Relaxed structures: amorphous SiO2/HfO2 with an oxide layer of 75% Ti and 25% Ra

Each slab has the added oxide between SiO2 below and HfO2 above. Learned potentials melted, quenched and relaxed it. DFT then relaxed only its middle, for up to 12 steps.

A slab (Hf24O110Ra2Si24Ti6), relaxed in r2SCAN:
166
Lattice="10.5 0 0 0 10.5 0 0 0 30" pbc="T T F"
O 8.882 0.385 5.376
O 0.942 1.291 5.47
O 3.593 0.827 5.603
O 0.524 9.231 5.599
O 6.196 0.616 5.689
O 0.556 6.672 5.83
Si 10.387 0.167 5.956
O 2.601 3.229 6.112
Si 7.65 1.052 6.222
Si 2.325 1.642 6.212
O 7.774 2.646 6.169
O 9.667 4.363 6.327
O 2.803 8.039 6.335
O 5.389 7.23 6.518
Si 1.197 8.036 6.451
Si 4.857 0.524 6.587
O 7.023 5.058 6.592
Si 8.195 3.984 6.948
O 4.294 5.002 6.923
Si 0.125 5.529 6.897
Si 5.708 5.776 7.18
Si 4.173 8.086 7.196
Si 2.924 4.26 7.327
O 4.696 9.592 7.288
O 10.269 0.291 7.566
O 1.544 5.079 7.557
O 7.701 0.554 7.774
O 2.305 1.253 7.815
O 4.858 1.587 7.845
O 9.619 6.216 7.991
O 0.794 8.129 8.049
O 8.339 3.732 8.545
O 8.791 8.791 8.471
Si 8.999 10.402 8.476
Si 3.509 1.893 8.722
O 3.242 3.494 8.732
O 3.883 7.493 8.69
Si 9.894 7.629 8.727
O 5.988 5.991 8.768
Si 4.837 6.657 9.733
O 9.232 0.349 10.014
O 3.577 1.426 10.232
Si 8.37 3.909 10.154
O 10.279 7.575 10.308
O 1.482 9.799 10.367
O 4.053 5.456 10.517
O 5.532 7.804 10.645
O 9.891 3.706 10.685
O 7.922 5.396 10.655
O 7.414 2.725 10.766
Si 0.784 8.56 11.124
O 1.994 3.779 11.244
O 6.455 0.179 11.418
Ti 2.579 0.444 11.351
Si 9.814 0.45 11.516
O 0.538 1.56 11.504
Si 0.543 3.24 11.722
Si 3.388 4.519 11.69
Si 7.184 1.555 11.86
O 1.901 7.763 11.917
Ti 5.646 9.015 12.019
O 3.93 9.862 11.968
Si 7.588 6.101 12.09
O 10.231 9.443 12.142
O 4.343 3.328 12.332
O 7.623 7.752 12.35
O 8.65 1.06 12.461
O 6.213 5.471 12.613
O 3.09 5.513 12.909
O 2.389 0.984 13.06
O 8.855 5.797 13.083
O 4.589 7.704 13.067
O 6.576 2.244 13.231
O 0.242 3.684 13.246
Ti 2.324 7.114 13.596
Si 5.117 2.892 13.703
Hf 9.2 7.776 13.838
Ti 5.174 6.282 13.942
O 0.54 6.823 13.912
O 5.713 9.853 13.854
Hf 3.691 10.404 14.06
Ti 9.942 4.877 14.449
O 2.591 8.731 14.519
O 4.618 1.654 14.61
O 5.103 4.211 14.722
O 8.559 9.457 14.663
Hf 7.126 0.216 14.987
O 6.38 6.987 15.016
O 8.602 3.885 15.151
O 3.563 6.185 15.176
O 2.677 3.597 15.444
O 8.947 6.778 15.575
Si 3.82 4.666 15.754
O 2.582 0.386 15.852
O 0.361 5.003 16.002
O 7.647 1.703 16.218
O 10.223 2.044 16.225
Hf 1.688 2.143 16.269
Si 8.796 2.841 16.382
O 0.671 8.171 16.356
Ti 2.156 9.121 16.547
Hf 7.209 7.758 16.645
O 6.63 9.669 16.576
O 3.668 8.243 17.037
Hf 10.445 6.564 17.188
O 4.239 4.863 17.282
O 8.734 3.488 17.869
O 8.822 7.904 17.891
O 5.919 7.207 17.991
O 2.018 2.366 18.104
O 1.816 6.226 18.248
Hf 3.953 6.673 18.176
O 1.852 9.745 18.223
Ra 4.99 10.028 18.701
Ra 8.753 0.645 18.992
O 9.908 5.867 19.105
Hf 8.72 4.179 19.816
Hf 8.754 7.555 19.912
O 3.447 7.712 19.894
Hf 1.806 2.345 20.066
O 2.869 4.267 20.145
Hf 1.347 5.637 20.114
O 0.533 0.742 20.246
O 3.147 0.694 20.188
O 7.526 2.616 20.245
O 0.281 3.815 20.226
O 7.576 5.878 20.198
O 0.263 8.024 20.227
O 7.461 9.136 20.164
Hf 1.58 9.569 20.17
O 5.011 2.445 21.403
O 5.001 5.915 21.395
O 5.027 9.462 21.391
O 8.4 0.623 21.913
Hf 4.063 4.174 21.947
O 8.508 4.252 21.889
O 2.43 6.068 21.907
O 8.454 7.607 21.927
Hf 4.08 7.673 21.94
Hf 4.107 0.715 22.04
O 2.588 2.442 22.005
O 2.569 9.356 21.974
Hf 6.966 2.428 22.244
Hf 6.966 5.932 22.243
Hf 6.966 9.429 22.247
O 6.076 0.679 22.869
O 0.051 2.419 22.9
O 6.078 4.179 22.861
O 0.051 5.925 22.902
O 6.076 7.679 22.87
O 0.05 9.423 22.911
Hf 9.488 0.677 23.616
Hf 9.49 4.178 23.603
Hf 9.488 7.677 23.612
O 3.129 0.675 23.789
Hf 1.802 2.424 23.836
O 3.131 4.179 23.788
Hf 1.803 5.926 23.838
O 3.133 7.677 23.8
Hf 1.803 9.423 23.842
O 8.274 2.427 23.963
O 8.272 5.921 23.959
O 8.272 9.423 23.969
O 0.763 0.677 24.685
O 0.763 4.172 24.676
O 0.762 7.672 24.683

A slab (Hf24O110Ra2Si24Ti6), relaxed in r2SCAN:
166
Lattice="10.5 0 0 0 10.5 0 0 0 29" pbc="T T F"
O 8.595 2.858 5.068
O 0.786 3.398 5.244
O 10.207 0.818 5.332
O 5.875 2.416 5.389
O 2.65 5.409 5.406
O 3.262 2.797 5.543
O 3.583 8.041 5.616
O 1.741 9.798 5.608
Si 10.053 2.413 5.67
O 4.184 0.282 5.828
Si 2.167 3.931 5.947
Si 7.246 3.088 5.969
O 9.866 8.601 6.026
Si 4.482 1.883 6.073
Si 0.245 10.005 6.142
O 5.073 6.066 6.18
Si 3.532 6.531 6.22
O 7.477 7.368 6.218
Si 3.209 9.513 6.204
O 7.181 4.684 6.252
Si 6.567 6.095 6.755
Si 8.673 8.107 7.05
O 10.048 2.59 7.28
O 7.49 2.323 7.378
O 2.063 4.099 7.582
O 4.572 2.184 7.662
O 2.935 6.519 7.741
O 0.291 10.341 7.732
O 3.147 9.309 7.806
O 8.343 9.506 7.845
Si 8.811 2.454 8.3
O 8.938 7.068 8.319
O 6.499 6.269 8.376
Si 2.335 5.307 8.652
Si 9.527 10.202 8.742
O 9.008 1.151 9.221
Si 4.813 1.762 9.208
O 8.839 3.771 9.19
Si 3.133 9.974 9.246
O 4.612 0.151 9.381
O 0.959 5.651 9.419
Si 7.677 6.788 9.386
O 2.027 0.653 9.588
O 6.238 2.176 9.839
O 3.446 5.027 9.812
O 10.014 9.406 10.04
O 3.712 2.43 10.195
O 7.313 8.178 10.16
O 2.86 8.859 10.399
O 7.862 5.651 10.539
Si 8.65 4.228 10.714
Si 2.478 1.615 10.854
Si 0.601 5.759 11.001
O 7.285 0.231 11.222
Si 6.861 1.798 11.302
O 10.327 7.131 11.268
O 10.061 4.587 11.421
Si 3.499 5.353 11.401
O 7.968 2.998 11.537
Si 10.137 8.7 11.482
Si 7.315 9.132 11.493
O 1.524 2.568 11.694
O 4.542 6.573 11.655
O 1.984 5.771 11.841
Si 2.519 9.434 11.894
O 2.968 0.489 11.974
O 8.736 8.896 12.271
O 0.947 9.262 12.265
O 3.941 4.126 12.366
O 6.034 8.68 12.361
O 5.818 1.924 12.53
Si 4.804 7.725 12.767
O 3.422 8.6 12.933
Ti 4.866 3.091 13.545
Ti 1.75 2.661 13.618
O 4.997 7.115 14.228
O 1.217 4.193 14.344
O 0.866 1.392 14.394
O 5.91 4.301 14.368
O 3.457 2.439 14.521
Ti 5.048 5.646 15.343
O 8.871 1.563 15.695
Ra 2.562 8.37 15.684
O 3.313 5.433 15.804
Ra 8.457 4.208 15.887
O 4.097 10.477 15.952
Ti 10.467 1.25 16.106
Ti 1.609 4.689 16.163
O 0.604 6.086 16.451
O 0.592 10.004 16.547
O 5.343 2.652 16.641
O 0.533 3.079 16.577
O 6.153 6.171 16.557
Ti 3.902 1.501 16.664
O 2.361 1.654 17.918
O 1.974 4.617 18.161
O 10.117 1.151 18.337
O 7.231 4.479 18.268
O 1.868 8.03 18.259
O 4.617 8.104 18.342
O 4.685 0.961 18.415
O 7.177 1.019 18.366
O 9.852 8.008 18.396
O 7.121 8.148 18.386
O 4.72 4.64 18.494
O 9.923 4.589 18.466
Hf 0.555 9.664 18.518
Hf 5.966 2.849 18.617
Hf 5.951 6.362 18.636
Hf 0.733 2.916 18.685
Hf 0.636 6.348 18.66
Hf 6.013 9.819 18.806
Hf 3.278 8.112 19.834
O 2.143 9.985 19.799
Hf 8.569 1.094 19.87
Hf 3.283 1.169 19.868
Hf 8.512 4.545 19.916
Hf 3.315 4.635 19.888
Hf 8.498 8.065 19.915
O 7.417 2.804 20.145
O 2.129 6.324 20.069
O 7.382 6.291 20.086
O 2.136 2.893 20.162
O 4.682 2.805 20.291
O 9.927 2.813 20.336
O 4.647 6.411 20.329
O 7.388 9.846 20.255
O 9.892 9.836 20.275
O 9.91 6.351 20.352
O 4.649 9.82 20.357
O 3.514 1.093 22.01
O 8.764 1.099 22.004
O 3.51 4.597 22.007
O 8.759 4.599 22.005
O 3.513 8.097 22.01
O 8.762 8.09 22.007
O 0.79 1.092 22.206
O 6.042 1.093 22.196
O 0.788 4.593 22.21
O 6.037 4.593 22.198
O 0.79 8.087 22.208
O 6.039 8.094 22.198
Hf 4.924 2.842 22.488
Hf 10.175 2.842 22.491
Hf 4.923 6.343 22.487
Hf 10.173 6.34 22.497
Hf 4.923 9.844 22.492
Hf 10.177 9.84 22.491
Hf 2.261 1.091 23.595
Hf 7.511 1.093 23.587
Hf 2.262 4.591 23.596
Hf 7.508 4.592 23.589
Hf 2.261 8.089 23.597
Hf 7.508 8.092 23.589
O 1.113 2.841 24.022
O 3.554 2.842 23.961
O 6.361 2.843 24.015
O 8.802 2.845 23.96
O 1.114 6.34 24.028
O 3.557 6.343 23.964
O 6.362 6.343 24.013
O 8.803 6.342 23.969
O 1.112 9.839 24.02
O 3.555 9.845 23.967
O 6.362 9.843 24.015
O 8.803 9.846 23.957

A slab (Hf24O110Ra2Si24Ti6), relaxed in r2SCAN:
166
Lattice="10.5 0 0 0 10.5 0 0 0 29" pbc="T T F"
O 2.804 2.815 5.19
O 8.186 3.61 5.171
O 5.684 2.677 5.337
O 4.209 0.537 5.401
O 9.304 6.249 5.428
O 0.268 4.088 5.511
O 7.726 0.898 5.555
O 0.856 7.983 5.612
Si 4.201 2.12 5.763
Si 7.235 2.443 5.846
Si 9.264 4.665 5.844
O 6.186 9.282 5.833
O 3.549 8.567 5.921
O 8.827 8.846 5.854
Si 1.425 3.113 6.082
Si 9.853 7.605 6.164
Si 4.667 9.713 6.222
Si 7.643 9.903 6.247
O 0.707 1.694 6.475
Si 2.077 8.446 6.596
O 1.689 9.894 7.201
O 4.124 2.274 7.369
O 8.797 4.752 7.399
O 7.365 2.613 7.468
O 1.978 3.761 7.467
Si 0.971 0.713 7.758
O 2.145 7.383 7.829
O 10.065 7.369 7.79
O 4.688 10.034 7.81
O 7.71 10.076 7.857
Si 2.926 2.761 8.336
Si 7.881 3.848 8.386
O 10.11 0.345 8.521
O 5.251 7.383 8.644
O 1.993 1.491 8.766
O 6.655 4.899 8.828
Si 0.854 7.152 8.793
Si 4.932 8.965 9.037
Si 8.677 10.387 9.146
O 0.877 5.71 9.526
O 3.767 3.302 9.56
Si 5.934 6.172 9.561
O 8.759 3.469 9.678
O 0.748 8.344 9.904
O 3.621 9.114 9.992
O 6.127 9.432 10.015
O 8.641 9.068 10.119
O 8.242 1.048 10.197
O 4.715 5.54 10.473
O 7.017 6.976 10.482
Si 7.249 8.562 10.821
Si 8.557 2.454 10.94
Si 3.901 4.189 10.87
Si 1.268 5.504 11.09
O 2.356 4.369 11.326
Si 1.129 8.239 11.464
O 1.991 6.873 11.573
Si 3.685 9.207 11.607
O 7.22 2.939 11.708
O 9.831 2.408 11.946
O 4.677 3.399 12.046
O 10.428 5.425 12.006
O 2.106 9.379 12.044
O 4.5 7.923 12.185
O 4.491 10.44 12.305
O 10.321 8.023 12.427
O 7.099 8.861 12.406
Si 6.152 3.68 12.646
O 6.408 5.287 12.761
Si 10.18 6.534 13.184
Ti 5.102 6.587 13.395
Si 10.249 2.761 13.541
Ti 5.698 9.771 13.482
O 7.098 0.57 13.661
O 1.119 3.679 13.723
O 3.634 5.725 13.676
O 8.724 6.439 13.845
O 8.981 3.721 13.985
O 6.337 3.244 14.219
O 0.852 6.545 14.318
Ra 9.27 9.764 14.338
O 10.491 1.458 14.405
O 5.287 8.229 14.546
Ti 7.844 4.986 14.615
Ti 2.241 4.748 14.657
O 5.072 0.441 15.026
Ti 6.49 1.535 15.035
O 6.057 5.892 15.157
O 3.389 3.76 15.611
Ti 5.491 7.232 16.207
O 9.576 7.968 16.245
O 7.733 1.255 16.332
O 8.445 4.951 16.289
Hf 0.828 7.108 16.335
O 1.543 5.155 16.353
O 3.492 6.939 16.382
Ra 2.812 1.099 16.617
O 6.94 8.083 16.806
O 1.723 8.73 17.033
Hf 3.387 4.736 17.472
O 4.757 3.184 17.808
O 4.424 9.6 17.929
O 10.03 2.779 17.996
O 5.05 6.406 18.033
Hf 8.525 7.94 18.033
O 10.263 6.423 18.052
Hf 8.476 1.364 18.193
Hf 8.977 4.597 18.165
Hf 3.237 7.977 18.215
O 9.341 9.932 18.162
O 2.204 3.494 18.529
O 7.565 3.262 18.701
O 2.41 6.118 18.753
O 7.764 6.084 18.825
O 1.497 0.854 19.06
O 6.774 0.888 19.081
O 6.912 8.44 19.413
Hf 5.661 2.799 19.451
Hf 0.821 2.683 19.584
O 1.666 8.389 19.616
Hf 0.274 9.902 19.612
Hf 5.488 9.91 19.557
Hf 0.772 6.554 19.819
Hf 6.027 6.551 19.759
O 10.218 4.633 19.98
O 9.684 8.043 20.019
O 4.471 1.187 20.061
O 9.65 1.183 20.066
O 5.107 4.676 20.104
O 4.434 8.055 20.062
O 2.651 2.892 21.646
O 7.902 2.9 21.649
O 2.656 6.398 21.645
O 2.654 9.903 21.649
O 7.905 9.897 21.65
O 7.904 6.396 21.65
O 5.18 2.895 21.843
O 10.429 2.898 21.845
O 5.182 6.398 21.846
O 10.432 6.396 21.839
O 5.184 9.898 21.84
O 10.431 9.897 21.847
Hf 4.065 1.146 22.133
Hf 9.317 1.146 22.133
Hf 4.069 4.646 22.129
Hf 9.316 4.647 22.134
Hf 4.07 8.148 22.131
Hf 9.318 8.146 22.134
Hf 1.403 2.895 23.232
Hf 6.65 2.896 23.233
Hf 1.404 6.395 23.228
Hf 6.654 6.396 23.236
Hf 1.404 9.896 23.235
Hf 6.653 9.896 23.233
O 2.696 1.148 23.609
O 7.945 1.149 23.604
O 2.698 4.646 23.599
O 7.947 4.648 23.608
O 2.698 8.148 23.601
O 7.948 8.146 23.606
O 0.255 1.147 23.661
O 5.504 1.146 23.659
O 0.257 4.649 23.658
O 5.505 4.646 23.658
O 0.257 8.144 23.659
O 5.506 8.15 23.661

A slab (Hf24O110Ra2Si24Ti6), relaxed in r2SCAN:
166
Lattice="10.5 0 0 0 10.5 0 0 0 29" pbc="T T F"
O 7.322 1.73 5.216
O 6.641 9.567 5.295
O 9.236 10.458 5.324
O 0.609 8.67 5.441
O 7.77 4.581 5.534
O 7.495 7.1 5.482
O 1.306 0.767 5.684
O 10.034 6.24 5.747
Si 7.697 0.242 5.768
O 2.22 6.694 5.941
O 4.83 7.526 5.883
Si 6.352 8.117 6.027
Si 0.179 10.134 5.979
Si 7.357 3.101 6.122
Si 8.454 5.959 6.124
O 3.028 2.708 6.154
O 4.219 4.967 6.244
Si 0.727 7.261 6.241
Si 3.73 6.478 6.508
O 5.844 3.1 6.739
Si 1.938 1.7 6.856
Si 4.263 3.494 6.91
O 8.655 2.882 7.051
O 7.672 0.173 7.402
O 6.643 8.289 7.61
O 0.143 10.117 7.609
O 0.671 2.4 7.657
O 8.443 6.073 7.757
O 0.541 7.594 7.842
O 2.887 0.908 7.943
O 3.634 6.554 8.105
Si 9.725 2.888 8.238
Si 7.491 9.409 8.411
O 3.903 3.24 8.503
Si 0.024 8.908 8.69
O 8.92 8.764 8.78
O 10.012 4.357 8.873
O 5.241 0.9 9.011
Si 3.835 1.697 9.015
Si 8.874 5.476 9.168
O 9.104 1.922 9.413
Si 3.592 6.757 9.712
O 6.868 9.592 9.847
O 7.636 4.804 10.011
O 9.531 6.598 10.128
O 0.597 9.503 10.07
Si 5.916 0.265 10.337
O 2.871 5.476 10.37
O 2.868 8.135 10.377
O 5.003 7.204 10.501
O 3.54 1.762 10.584
Si 8.509 1.674 10.911
O 6.903 1.333 11.028
Si 4.235 8.45 11.291
O 4.855 9.939 11.256
O 1.179 1.432 11.35
Si 0.421 10.489 11.359
O 9.356 0.433 11.543
O 0.49 4.976 11.509
Si 7.705 4.423 11.608
Si 9.905 6.173 11.65
O 8.579 3.056 11.738
Si 2.091 5.043 11.737
Si 2.61 1.998 11.877
O 2.528 3.573 12.184
O 6.262 4.391 12.327
O 8.579 5.574 12.362
O 10.456 7.387 12.493
O 1.105 9.736 12.606
O 2.302 6.089 12.944
O 3.836 8.225 12.858
Ti 1.659 7.943 12.992
O 3.193 1.333 13.221
Si 6.138 4.293 13.971
O 4.815 3.424 14.353
O 7.444 3.375 14.373
Ti 4.673 8.401 14.645
Ti 4.324 1.642 14.725
O 6.293 5.737 14.692
O 1.42 8.056 14.659
O 4.834 10.205 14.693
O 7.626 0.372 14.872
Ra 0.792 0.072 15.283
O 6.337 8.29 15.424
Ra 0.958 5.629 15.513
Ti 7.628 2.179 15.675
Ti 7.687 6.64 15.8
O 3.118 1.578 15.978
O 8.804 5.202 16.02
O 8.909 7.981 15.978
O 3.654 8.066 15.986
Ti 6.47 10.157 15.956
O 5.858 1.532 16.073
O 9.307 1.683 16.149
O 7.604 3.004 17.586
O 7.614 10.164 17.582
O 7.5 6.637 17.663
O 5.003 10.017 17.719
O 2.365 3.3 17.83
O 2.33 6.446 17.771
O 2.44 10.103 17.78
O 10.11 6.578 17.947
O 10.179 10.092 17.883
Hf 3.582 1.449 18.028
O 4.841 3.206 17.966
O 10.128 3.191 18.021
O 4.848 6.557 17.98
Hf 8.953 8.361 18.035
Hf 8.882 4.825 18.083
Hf 3.63 8.332 18.053
Hf 9.009 1.377 18.178
Hf 3.61 4.877 18.381
Hf 6.286 3.067 19.329
Hf 6.273 10.111 19.33
Hf 1.068 3.165 19.428
Hf 1.025 6.608 19.415
Hf 6.258 6.634 19.383
Hf 1.111 10.089 19.379
O 7.462 1.342 19.54
O 2.209 1.401 19.521
O 7.41 4.834 19.46
O 2.214 8.32 19.55
O 7.462 8.383 19.458
O 4.922 1.308 19.737
O 10.226 1.345 19.837
O 2.222 4.895 19.829
O 10.164 4.899 19.848
O 4.928 8.4 19.792
O 10.193 8.371 19.802
O 4.956 4.873 19.907
O 0.834 3.113 21.51
O 6.082 3.118 21.503
O 0.836 6.619 21.509
O 6.084 6.614 21.501
O 0.836 10.115 21.513
O 6.085 10.115 21.503
O 3.553 3.116 21.695
O 8.808 3.117 21.703
O 3.558 6.616 21.703
O 8.806 6.619 21.698
O 3.557 10.118 21.696
O 8.81 10.116 21.703
Hf 4.673 1.368 21.982
Hf 9.925 1.367 21.995
Hf 4.671 4.865 21.985
Hf 9.921 4.869 21.988
Hf 4.673 8.368 21.983
Hf 9.925 8.366 21.994
Hf 2.087 3.114 23.093
Hf 7.334 3.116 23.089
Hf 2.087 6.616 23.093
Hf 7.334 6.615 23.088
Hf 2.092 10.115 23.094
Hf 7.337 10.114 23.089
O 0.793 1.367 23.471
O 3.237 1.366 23.512
O 6.041 1.369 23.456
O 8.482 1.366 23.516
O 0.789 4.87 23.461
O 3.231 4.862 23.513
O 6.037 4.867 23.46
O 8.479 4.868 23.512
O 0.795 8.365 23.468
O 3.237 8.369 23.512
O 6.041 8.367 23.457
O 8.483 8.364 23.516

A slab (Hf24O110Ra2Si24Ti6), relaxed in r2SCAN:
166
Lattice="10.5 0 0 0 10.5 0 0 0 29" pbc="T T F"
O 2.17 0.05 5.198
O 4.675 0.869 5.223
O 9.89 1.242 5.157
O 7.197 1.579 5.4
O 4.207 8.718 5.56
O 5.341 3.475 5.678
Si 3.661 10.243 5.828
Si 0.76 0.581 5.851
Si 5.706 1.906 5.943
O 4.379 6.017 5.937
O 2.787 3.875 6.04
Si 8.631 1.666 6.151
Si 4.265 4.461 6.392
Si 4.683 7.5 6.55
O 0.191 9.733 6.557
O 8.65 3.185 6.74
O 0.354 4.46 6.708
O 1.183 1.843 6.776
O 6.298 7.531 6.812
Si 1.56 3.396 6.987
O 8.454 5.859 7.114
Si 9.352 4.511 7.343
O 8.646 0.603 7.393
O 3.704 10.429 7.453
O 5.608 1.663 7.56
Si 7.62 7.162 7.699
O 8.622 8.437 7.696
Si 9.533 9.768 7.7
O 3.813 7.754 7.906
O 4.452 4.374 8.017
Si 4.726 0.668 8.483
O 2.054 3.38 8.532
O 9.582 4.357 8.94
Si 3.182 4.413 9.073
O 2.474 5.934 9.131
O 10.385 9.804 9.061
O 7.269 6.995 9.284
O 5.512 9.978 9.284
Si 3.513 7.19 9.37
O 3.877 1.452 9.621
O 4.623 6.395 10.266
O 3.446 8.545 10.278
Si 9.577 4.043 10.521
O 8.353 9.164 10.508
Si 9.966 9.339 10.537
O 3.731 4.112 10.574
Si 4.869 9.308 10.649
Si 7.445 7.828 10.682
O 10.336 2.658 10.915
O 0.094 7.907 11.002
O 8.062 3.992 11.105
Si 4.186 1.512 11.243
O 5.688 2.235 11.245
O 10.35 5.258 11.328
O 6.022 8.329 11.257
Si 4.071 5.44 11.457
O -0.001 10.49 11.507
O 8.286 6.899 11.744
O 4.524 10.458 11.7
Si 9.893 6.729 11.871
Si 10 1.443 11.96
O 8.374 1.429 12.097
Ti 7.149 2.736 12.06
O 3.196 2.127 12.277
O 2.684 5.796 12.257
O 5.183 5.537 12.629
O 0.201 1.626 13.395
O 0.046 6.711 13.4
Ti 1.473 5.483 13.561
O 6.562 2.993 13.818
Si 5.236 6.442 14.009
O 1.22 3.788 14.057
O 6.688 7.135 14.126
O 8.859 8.797 14.213
O 4.165 7.637 14.27
Si 0.088 2.697 14.59
Ra 3.868 2.703 14.592
O 9.219 3.55 14.684
O 1.414 9.083 14.859
O 8.683 1.159 14.972
Si 7.666 8.013 15.034
O 2.279 5.868 15.14
O 5.026 5.322 15.154
Ti 7.577 2.835 15.286
Ti 10.271 8.246 15.269
Hf 2.808 7.787 15.721
O 8.691 6.961 15.812
O 0.633 2.042 15.996
O 7.009 9.137 15.993
O 3.168 0.65 16.078
Ti 1.581 0.099 16.338
Ti 8.079 0.244 16.281
O 6.681 1.508 16.345
O 7.223 4.402 16.327
O 0.791 7.092 16.548
O 9.964 9.317 16.719
O 10.443 4.522 16.894
Hf 5.342 5.29 17.106
O 3.501 4.249 17.296
Hf 1.741 5.281 17.341
Hf 8.682 5.5 17.298
O 2.237 9.044 17.266
O 3.824 6.891 17.367
O 8.947 1.141 17.717
O 6.755 6.52 17.886
O 0.963 0.626 18.053
Hf 10.437 2.666 18.057
Ra 5.185 0.234 18.34
O 5.647 3.757 18.353
Hf 0.522 8.219 18.391
O 8.735 3.821 18.61
O 9.237 6.963 18.689
O 1.535 3.768 18.758
O 1.604 6.556 18.92
O 7.554 9.316 19.104
O 2.993 1.612 19.294
Hf 3.683 3.516 19.338
Hf 3.52 7.331 19.505
Hf 8.753 0.279 19.55
Hf 7.327 7.333 19.637
O 2.252 8.963 19.729
Hf 7.016 3.543 19.837
Hf 1.675 0.373 19.907
O 4.234 5.483 19.936
O 5.154 8.404 19.878
O 7.512 1.664 19.995
O 10.431 1.732 20.031
O 10.254 9.321 19.985
O 5.126 2.35 20.175
O 7.132 5.5 20.334
O 3.514 0.24 21.687
O 8.764 0.237 21.68
O 3.523 3.733 21.686
O 8.774 3.726 21.682
O 3.516 7.242 21.69
O 8.768 7.237 21.683
O 0.792 0.237 21.881
O 6.042 0.236 21.883
O 0.801 3.734 21.874
O 6.051 3.735 21.874
O 0.794 7.236 21.881
O 6.043 7.237 21.884
Hf 4.93 1.987 22.169
Hf 10.18 1.986 22.166
Hf 4.934 5.484 22.171
Hf 10.185 5.482 22.165
Hf 4.927 8.988 22.175
Hf 10.179 8.987 22.167
Hf 2.263 0.238 23.271
Hf 7.515 0.235 23.267
Hf 2.267 3.734 23.268
Hf 7.518 3.731 23.265
Hf 2.265 7.237 23.272
Hf 7.518 7.234 23.268
O 3.558 1.987 23.644
O 8.808 1.981 23.64
O 3.562 5.485 23.64
O 8.813 5.481 23.633
O 3.556 8.992 23.647
O 8.809 8.986 23.638
O 1.116 1.99 23.696
O 6.368 1.988 23.695
O 1.121 5.484 23.695
O 6.373 5.483 23.695
O 1.116 8.987 23.694
O 6.368 8.986 23.697
